Relaxed surfaces of Al2ZnSnN4 (I-4)

Miller indices refer to the conventional cell with roughly a = 4.6 Å, c = 9.0 Å. A slab's termination, or an adsorbate's site, needn't be the most stable one. Unless it was free, the lattice is the bulk crystal's, which may come from another functional.

A (102) slab (14 Al, 28 N, 7 Sn and 7 Zn atoms), relaxed in r2SCAN with the first 24 atoms held:
56
Lattice="4.5724 0 0 0 12.8583 0 0 0 24.1295" pbc="T T F"
N 3.426 0.08 10.354
Al 2.286 1.589 10.463
N 3.283 3.199 10.471
Al 2.286 4.803 10.463
Sn 2.286 8.018 10.463
N 3.576 9.633 10.466
Zn 2.286 11.232 10.463
N 3.433 6.301 10.561
N 1.14 4.884 11.962
N 1.29 1.578 12.073
Zn 0 3.177 12.07
Al 0 6.392 12.07
N 0.996 8.002 12.078
Al 0 9.606 12.07
Sn 0 12.821 12.07
N 1.146 11.104 12.168
N 3.426 9.687 13.569
Al 2.286 1.551 13.677
Sn 2.286 4.766 13.677
N 3.576 6.381 13.681
Zn 2.286 7.981 13.677
Al 2.286 11.195 13.677
N 3.283 12.806 13.685
N 3.433 3.049 13.775
N 3.36 3.348 7.167
N 3.267 6.465 7.189
N 3.533 0.051 7.251
N 3.422 9.548 7.342
Zn 2.495 1.668 7.411
Sn 2.448 11.282 7.425
Al 2.497 4.899 7.46
Al 2.475 8.003 7.457
Zn 4.568 6.437 8.729
N 1.131 8.152 8.733
Al 4.565 0.026 8.822
Sn 0.001 3.224 8.804
Al 0.002 9.635 8.836
N 0.961 11.256 8.836
N 1.138 1.497 8.935
N 1.259 4.854 8.859
N 1.117 1.617 15.203
Al 0.007 3.157 15.317
N 1.013 4.739 15.313
Sn 0 9.545 15.306
N 1.233 11.203 15.287
Zn 4.563 12.808 15.324
Al 4.562 6.325 15.362
N 1.122 7.85 15.377
Al 2.472 7.896 16.639
Zn 2.528 4.791 16.731
Al 2.454 11.165 16.67
Sn 2.471 1.541 16.778
N 3.438 6.443 16.797
N 3.572 3.164 16.907
N 3.207 9.55 16.856
N 3.367 12.652 17.042

A (100) slab (10 Al, 20 N, 5 Sn and 5 Zn atoms), relaxed in r2SCAN:
40
Lattice="4.5724 0 0 0 9.0394 0 0 0 25.7176" pbc="T T F"
N 2.814 8.618 7.339
N 1.621 0.543 7.456
Sn 2.091 6.779 8.065
Al 4.51 9.024 8.249
Al 2.167 1.919 8.486
Zn 0.324 4.856 8.46
N 3.595 1.223 9.34
N 1.347 3.37 9.339
N 0.888 7.869 9.438
N 3.426 5.659 9.492
Al 2.337 4.543 10.519
Zn 2.249 8.941 10.518
Sn 0.048 2.329 10.643
Al 4.523 6.781 10.56
N 1.138 5.619 11.531
N 3.274 3.436 11.727
N 3.552 7.907 11.727
N 1.167 1.126 11.868
Al 2.286 2.267 12.859
Zn 0 4.564 12.859
Sn 2.286 6.742 12.859
Al 0 9.032 12.859
N 3.405 1.126 13.85
N 1.298 3.436 13.99
N 1.02 7.907 13.99
N 3.434 5.619 14.186
Sn 4.525 2.329 15.075
Al 2.235 4.543 15.199
Al 0.049 6.781 15.158
Zn 2.323 8.941 15.2
N 1.146 5.659 16.226
N 3.684 7.869 16.28
N 0.978 1.223 16.378
N 3.225 3.37 16.378
Al 2.406 1.919 17.231
Zn 4.249 4.856 17.258
Al 0.063 9.024 17.469
Sn 2.481 6.779 17.653
N 2.952 0.543 18.261
N 1.759 8.618 18.379

A (110) slab (8 Al, 16 N, 4 Sn and 4 Zn atoms), relaxed in r2SCAN with the first 16 atoms held:
32
Lattice="5.5571 0 0 -1.7949 5.2592 0 0 0 25.8037" pbc="T T F"
N 1.03 3.369 10.373
Al 2.779 0 10.475
Sn -0.897 2.63 10.475
N 4.583 0.567 10.576
N 1.794 0.579 11.985
Al 0 0 12.091
Zn 1.881 2.63 12.091
N 3.793 3.374 12.197
N 4.706 0.739 13.606
Sn 2.779 0 13.708
Al -0.897 2.63 13.708
N 0.907 3.196 13.809
N 3.675 3.209 15.218
Zn 0 0 15.324
Al 1.881 2.63 15.324
N 1.912 0.744 15.431
N 4.686 0.721 7.078
N 0.905 3.211 7.321
Sn 1.045 5.228 7.258
Al -0.736 2.475 7.447
N 3.674 3.211 8.71
Al 1.881 2.633 8.836
Zn 3.756 5.245 8.832
N 1.884 0.748 8.949
N 1.02 3.379 16.835
Al 2.753 0.005 17.006
Sn -0.895 2.64 16.99
N 4.54 0.594 17.053
Al -1.676 5.155 18.326
N 1.725 0.638 18.403
Zn 2.049 2.488 18.39
N 3.696 3.403 18.617

A (112) slab (8 Al, 16 N, 4 Sn and 4 Zn atoms), relaxed in r2SCAN with the first 16 atoms held:
32
Lattice="5.5571 0 0 0 6.4663 0 0 0 22.9133" pbc="T T F"
Zn 3.676 0 9.77
Sn 0.897 1.617 9.77
Al 3.676 3.233 9.77
Al 0.897 4.85 9.77
N 1.882 3.339 10.349
N 4.65 4.748 10.336
N 4.527 1.718 10.509
N 1.764 6.36 10.514
Al 1.795 0 12.399
Al 4.573 1.617 12.399
Zn 1.795 3.233 12.399
Sn 4.573 4.85 12.399
N 0.001 0.106 12.979
N 2.769 1.515 12.966
N 5.44 3.127 13.144
N 2.646 4.951 13.138
Sn 2.705 4.729 6.617
Al 2.809 1.553 7.402
Zn 5.519 3.228 7.413
Al 5.529 6.421 7.399
N 3.731 0.009 7.481
N 0.968 1.499 7.527
N 3.615 3.121 7.82
N 0.878 4.911 7.808
Sn 2.684 1.58 15.131
Al 5.448 3.204 15.085
Al 2.678 4.797 15.087
N 3.66 3.299 15.485
N 0.879 4.71 15.495
N 0.718 1.643 15.62
Zn 5.476 6.354 15.633
N 3.562 6.311 15.658

A (112) slab (32 Al, 64 N, 16 Sn and 16 Zn atoms), relaxed in r2SCAN with the first 48 atoms held:
128
Lattice="5.5571 0 0 0 25.8653 0 0 0 24.8036" pbc="T T F"
Zn 3.676 0 11.66
Sn 0.897 1.617 11.66
Al 3.676 3.233 11.66
Al 0.897 4.85 11.66
Zn 3.676 6.466 11.66
Sn 0.897 8.083 11.66
Al 3.676 9.7 11.66
Al 0.897 11.316 11.66
Zn 3.676 12.933 11.66
Sn 0.897 14.549 11.66
Al 3.676 16.166 11.66
Al 0.897 17.782 11.66
Zn 3.676 19.399 11.66
Sn 0.897 21.016 11.66
Al 3.676 22.632 11.66
Al 0.897 24.249 11.66
N 1.882 3.339 12.239
N 4.65 4.748 12.227
N 1.882 9.806 12.239
N 4.65 11.215 12.227
N 1.882 16.272 12.239
N 4.65 17.681 12.227
N 1.882 22.738 12.239
N 4.65 24.147 12.227
N 4.527 1.718 12.399
N 1.764 6.36 12.404
N 4.527 8.184 12.399
N 1.764 12.827 12.404
N 4.527 14.651 12.399
N 1.764 19.293 12.404
N 4.527 21.117 12.399
N 1.764 25.759 12.404
Al 1.795 0 14.29
Al 4.573 1.617 14.29
Zn 1.795 3.233 14.29
Sn 4.573 4.85 14.29
Al 1.795 6.466 14.29
Al 4.573 8.083 14.29
Zn 1.795 9.7 14.29
Sn 4.573 11.316 14.29
Al 1.795 12.933 14.29
Al 4.573 14.549 14.29
Zn 1.795 16.166 14.29
Sn 4.573 17.782 14.29
Al 1.795 19.399 14.29
Al 4.573 21.016 14.29
Zn 1.795 22.632 14.29
Sn 4.573 24.249 14.29
N 2.823 1.537 5.964
N 2.785 1.671 7.069
Sn 2.71 4.739 8.523
Sn 2.7 11.208 8.517
Sn 2.7 17.661 8.508
Sn 2.712 24.149 8.531
Al 2.797 1.57 9.143
Zn 5.504 3.224 9.323
Al 5.533 6.422 9.302
Al 2.813 8.028 9.309
Zn 5.516 9.694 9.308
Al 5.522 12.89 9.28
Al 2.804 14.492 9.262
Zn 5.511 16.161 9.295
Al 5.526 19.353 9.299
Al 2.808 20.95 9.307
Zn 5.518 22.632 9.313
Al 5.509 25.824 9.337
N 3.715 0.016 9.417
N 3.74 6.494 9.372
N 0.971 7.976 9.431
N 3.723 12.945 9.416
N 0.963 14.432 9.439
N 3.73 19.403 9.361
N 0.967 20.892 9.42
N 0.954 1.497 9.453
N 3.597 3.12 9.704
N 0.877 4.914 9.699
N 3.612 9.603 9.717
N 0.869 11.381 9.708
N 3.61 16.051 9.717
N 0.874 17.84 9.701
N 3.615 22.514 9.708
N 0.873 24.308 9.698
N 0.003 0.104 14.686
N 0.003 6.577 14.666
N 0.005 19.489 14.674
N 2.769 1.514 14.78
N 2.769 7.999 14.782
N 0 13.06 14.818
N 2.768 14.431 14.818
N 2.774 20.903 14.771
N 5.451 3.129 14.928
N 2.632 4.937 14.923
N 5.452 9.618 14.945
N 2.636 17.839 14.946
N 5.456 22.521 14.925
N 2.631 24.326 14.922
N 2.647 11.444 14.989
N 5.445 16.03 14.959
Al 2.457 10.917 16.805
Zn 0.404 12.844 16.778
Al 5.282 16.387 16.815
Al 5.452 3.177 16.887
Al 2.675 4.769 16.897
Sn 2.276 14.813 16.908
Al 5.477 22.566 16.895
Al 2.685 24.171 16.892
Sn 2.686 1.552 16.96
Sn 2.682 7.974 16.994
Al 5.413 9.67 16.971
Al 2.646 17.751 16.975
Sn 2.725 20.948 16.965
N 3.664 3.274 17.286
N 0.878 4.683 17.296
N 3.687 22.679 17.283
N 0.891 24.081 17.315
N 0.713 1.61 17.43
N 0.71 8.099 17.42
N 3.638 9.738 17.366
N 0.817 11.187 17.433
N 3.615 16.168 17.387
N 0.916 17.509 17.431
N 0.749 20.991 17.405
N 3.575 6.261 17.491
Zn 5.489 6.334 17.469
N 3.589 19.207 17.497
Zn 5.505 19.247 17.514
N 3.569 25.68 17.473
Zn 5.482 25.715 17.501

A (123) slab (28 Al, 56 N, 14 Sn and 14 Zn atoms), relaxed in r2SCAN with the first 42 atoms held:
112
Lattice="10.2242 0 0 2.0448 10.9244 0 0 0 26.3879" pbc="T T F"
N 9.644 4.024 11.102
N 10.667 9.487 11.102
Sn 1.022 2.723 11.211
Sn 2.045 8.185 11.211
N 7.798 1.533 11.484
N 8.82 6.995 11.484
Al 9.202 0.279 11.634
Al 10.224 5.741 11.634
N 6.714 4.453 11.734
N 7.737 9.915 11.734
Al 8.179 3.297 12.057
Al 9.202 8.759 12.057
N 4.471 2.03 12.216
N 5.493 7.493 12.216
Zn 6.135 0.853 12.48
Zn 7.157 6.315 12.48
N 3.51 5.173 12.794
N 4.532 10.635 12.794
Sn 5.112 3.871 12.903
Sn 6.135 9.334 12.903
N 1.663 2.682 13.176
N 2.686 8.144 13.176
Al 3.067 1.427 13.326
Al 4.09 6.89 13.326
N 9.782 0.139 13.426
N 10.804 5.601 13.426
Al 2.045 4.446 13.749
Al 3.067 9.908 13.749
N 8.561 3.179 13.908
N 9.583 8.641 13.908
Zn 10.224 2.002 14.172
Zn 11.247 7.464 14.172
N 6.577 0.859 14.486
N 7.6 6.321 14.486
Sn 9.202 5.02 14.595
Sn 10.224 10.482 14.595
N 5.753 3.83 14.868
N 6.776 9.292 14.868
Al 7.157 2.576 15.018
Al 8.179 8.038 15.018
N 3.647 1.287 15.118
N 4.669 6.749 15.118
N 3.513 3.996 7.075
N 2.485 7.174 7.734
Sn 2.859 0.051 7.831
Zn 4.926 3.086 7.788
N 1.606 1.631 7.882
Sn 3.859 5.789 7.916
Al 2.047 3.371 8.16
N 11.959 10.17 8.188
N 10.961 4.65 8.295
Al 2.854 8.811 8.377
N 8.88 2.164 8.533
N 9.843 7.587 8.477
Zn 10.182 9.487 8.606
Al 10.271 0.975 8.658
Al 11.236 6.419 8.684
Zn 9.221 4.057 8.91
N 7.599 5.129 8.909
N 8.615 10.589 8.885
Sn 8.149 7.015 9.413
Sn 7.244 1.463 9.452
N 5.635 2.802 9.474
N 6.591 8.315 9.455
N 3.733 0.347 9.752
N 4.765 5.814 9.769
Al 6.207 4.581 9.929
Al 7.186 10.004 9.881
N 2.654 3.284 10.055
N 3.679 8.744 10.058
Al 5.161 7.599 10.325
Al 4.084 2.081 10.354
N 0.418 0.872 10.586
N 1.447 6.328 10.575
Zn 3.06 5.139 10.779
Zn 4.101 10.629 10.756
Al 5.121 0.145 15.43
Al 6.157 5.614 15.415
N 2.428 4.291 15.624
N 3.424 9.776 15.68
Zn 4.13 3.112 15.839
Zn 5.142 8.588 15.84
N 1.471 7.478 16.029
N 0.458 2.047 16.24
Sn 3.032 6.157 16.211
Sn 2.021 0.709 16.282
N 9.877 5.061 16.653
Al 1.987 9.123 16.742
N 10.868 10.458 16.658
Al 1.024 3.77 16.839
Al 9.14 1.334 16.854
N 7.712 2.436 16.859
N 8.743 7.878 16.86
Al 10.312 6.888 17.138
N 5.521 0 17.32
Zn 8.171 4.31 17.271
N 6.602 5.484 17.286
Zn 9.112 9.729 17.3
N 4.67 3.057 18.005
Al 5.117 4.793 18.038
N 5.536 8.604 18.007
Al 6.01 10.353 18.084
N 2.723 0.72 18.235
N 3.833 6.032 18.235
Sn 6.317 1.716 18.42
Sn 7.312 7.243 18.391
Al 2.992 2.501 18.527
Al 3.976 7.82 18.52
N 2.208 8.319 18.471
N 1.652 3.668 18.567
N 11.466 7.277 18.67
Zn 1.948 5.486 18.965

A (123) slab (28 Al, 56 N, 14 Sn and 14 Zn atoms), relaxed in r2SCAN with the first 42 atoms held:
112
Lattice="10.2242 0 0 2.0448 10.9244 0 0 0 26.3879" pbc="T T F"
N 9.644 4.024 11.102
N 10.667 9.487 11.102
Sn 1.022 2.723 11.211
Sn 2.045 8.185 11.211
N 7.798 1.533 11.484
N 8.82 6.995 11.484
Al 9.202 0.279 11.634
Al 10.224 5.741 11.634
N 6.714 4.453 11.734
N 7.737 9.915 11.734
Al 8.179 3.297 12.057
Al 9.202 8.759 12.057
N 4.471 2.03 12.216
N 5.493 7.493 12.216
Zn 6.135 0.853 12.48
Zn 7.157 6.315 12.48
N 3.51 5.173 12.794
N 4.532 10.635 12.794
Sn 5.112 3.871 12.903
Sn 6.135 9.334 12.903
N 1.663 2.682 13.176
N 2.686 8.144 13.176
Al 3.067 1.427 13.326
Al 4.09 6.89 13.326
N 9.782 0.139 13.426
N 10.804 5.601 13.426
Al 2.045 4.446 13.749
Al 3.067 9.908 13.749
N 8.561 3.179 13.908
N 9.583 8.641 13.908
Zn 10.224 2.002 14.172
Zn 11.247 7.464 14.172
N 6.577 0.859 14.486
N 7.6 6.321 14.486
Sn 9.202 5.02 14.595
Sn 10.224 10.482 14.595
N 5.753 3.83 14.868
N 6.776 9.292 14.868
Al 7.157 2.576 15.018
Al 8.179 8.038 15.018
N 3.647 1.287 15.118
N 4.669 6.749 15.118
N 3.515 3.996 7.073
N 2.489 7.181 7.726
Sn 2.853 0.046 7.827
Zn 4.928 3.087 7.785
N 1.608 1.636 7.872
Sn 3.858 5.79 7.911
Al 2.051 3.372 8.168
N 11.976 10.18 8.2
N 10.973 4.654 8.285
Al 2.862 8.814 8.374
N 8.883 2.176 8.531
N 9.861 7.608 8.521
Al 10.274 0.988 8.651
Al 11.237 6.421 8.668
Zn 10.215 9.499 8.739
Zn 9.225 4.065 8.888
N 7.605 5.142 8.921
N 8.628 10.599 8.917
Sn 8.151 7.029 9.415
Sn 7.247 1.483 9.451
N 5.634 2.812 9.473
N 6.589 8.325 9.459
N 3.731 0.352 9.75
N 4.764 5.82 9.766
Al 6.206 4.589 9.929
Al 7.183 10.015 9.885
N 2.658 3.283 10.058
N 3.677 8.746 10.062
Al 5.16 7.602 10.325
Al 4.086 2.084 10.354
N 0.418 0.871 10.587
N 1.449 6.327 10.573
Zn 3.061 5.138 10.777
Zn 4.103 10.632 10.754
Al 5.121 0.145 15.431
Al 6.157 5.614 15.415
N 2.428 4.291 15.624
N 3.424 9.776 15.68
Zn 4.13 3.112 15.839
Zn 5.142 8.588 15.84
N 1.471 7.478 16.029
N 0.458 2.046 16.239
Sn 3.032 6.158 16.212
Sn 2.021 0.709 16.282
N 9.877 5.061 16.653
Al 1.987 9.123 16.743
N 10.868 10.458 16.657
Al 1.024 3.77 16.839
Al 9.14 1.334 16.854
N 7.712 2.436 16.859
N 8.743 7.878 16.86
Al 10.313 6.888 17.139
N 5.521 0 17.32
Zn 8.171 4.31 17.271
N 6.602 5.483 17.285
Zn 9.111 9.729 17.3
N 4.67 3.057 18.005
Al 5.117 4.793 18.038
N 5.536 8.604 18.006
Al 6.01 10.354 18.084
N 2.723 0.72 18.235
N 3.833 6.032 18.236
Sn 6.317 1.716 18.42
Sn 7.312 7.243 18.391
Al 2.992 2.501 18.527
Al 3.975 7.821 18.52
N 2.208 8.321 18.471
N 1.652 3.668 18.567
N 11.466 7.277 18.671
Zn 1.948 5.486 18.965
